Relaxed crystal structures

SrMn2P2 (I4/mmm), relaxed in r2SCAN+rVV10:
{"group": "I4/mmm", "cell": {"a": 3.951, "c": 12.47}, "sites": [["Sr", "2a", 0, 0, 0], ["Mn", "4d", 0, 0.5, 0.25], ["P", "4e", 0, 0, 0.3613]]}

CaMn2P2 (I4/mmm), relaxed in r2SCAN+rVV10:
{"group": "I4/mmm", "cell": {"a": 3.882, "c": 11.914}, "sites": [["Ca", "2a", 0, 0, 0], ["Mn", "4d", 0, 0.5, 0.25], ["P", "4e", 0, 0, 0.3674]]}

KMn2S2 (I4/mmm), relaxed in r2SCAN+rVV10:
{"group": "I4/mmm", "cell": {"a": 3.902, "c": 13.254}, "sites": [["K", "2a", 0, 0, 0], ["Mn", "4d", 0, 0.5, 0.25], ["S", "4e", 0, 0, 0.3562]]}

YMn2P2 (I4/mmm), relaxed in r2SCAN+rVV10:
{"group": "I4/mmm", "cell": {"a": 3.81, "c": 10.645}, "sites": [["Y", "2a", 0, 0, 0], ["Mn", "4d", 0, 0.5, 0.25], ["P", "4e", 0, 0, 0.3769]]}

Li2MnS2 (I4/mmm), relaxed in r2SCAN+rVV10:
{"group": "I4/mmm", "cell": {"a": 4.336, "c": 13.43}, "sites": [["Mn", "2a", 0, 0, 0], ["Li", "4d", 0, 0.5, 0.25], ["S", "4e", 0, 0, 0.1651]]}

ScMn2Si2 (I4/mmm), relaxed in r2SCAN+rVV10:
{"group": "I4/mmm", "cell": {"a": 3.753, "c": 10.357}, "sites": [["Sc", "2a", 0, 0, 0], ["Mn", "4d", 0, 0.5, 0.25], ["Si", "4e", 0, 0, 0.387]]}

SrMn2P2 (Pnma), relaxed in r2SCAN+rVV10:
{"group": "Pnma", "cell": {"a": 9.701, "b": 4.016, "c": 10.301}, "sites": [["Sr", "4c", 0.2542, 0.25, 0.3198], ["Mn", "4c", 0.0394, 0.25, 0.599], ["Mn", "4c", 0.0859, 0.25, 0.047], ["P", "4c", 0.4824, 0.25, 0.6685], ["P", "4c", 0.3361, 0.25, 0.0356]]}
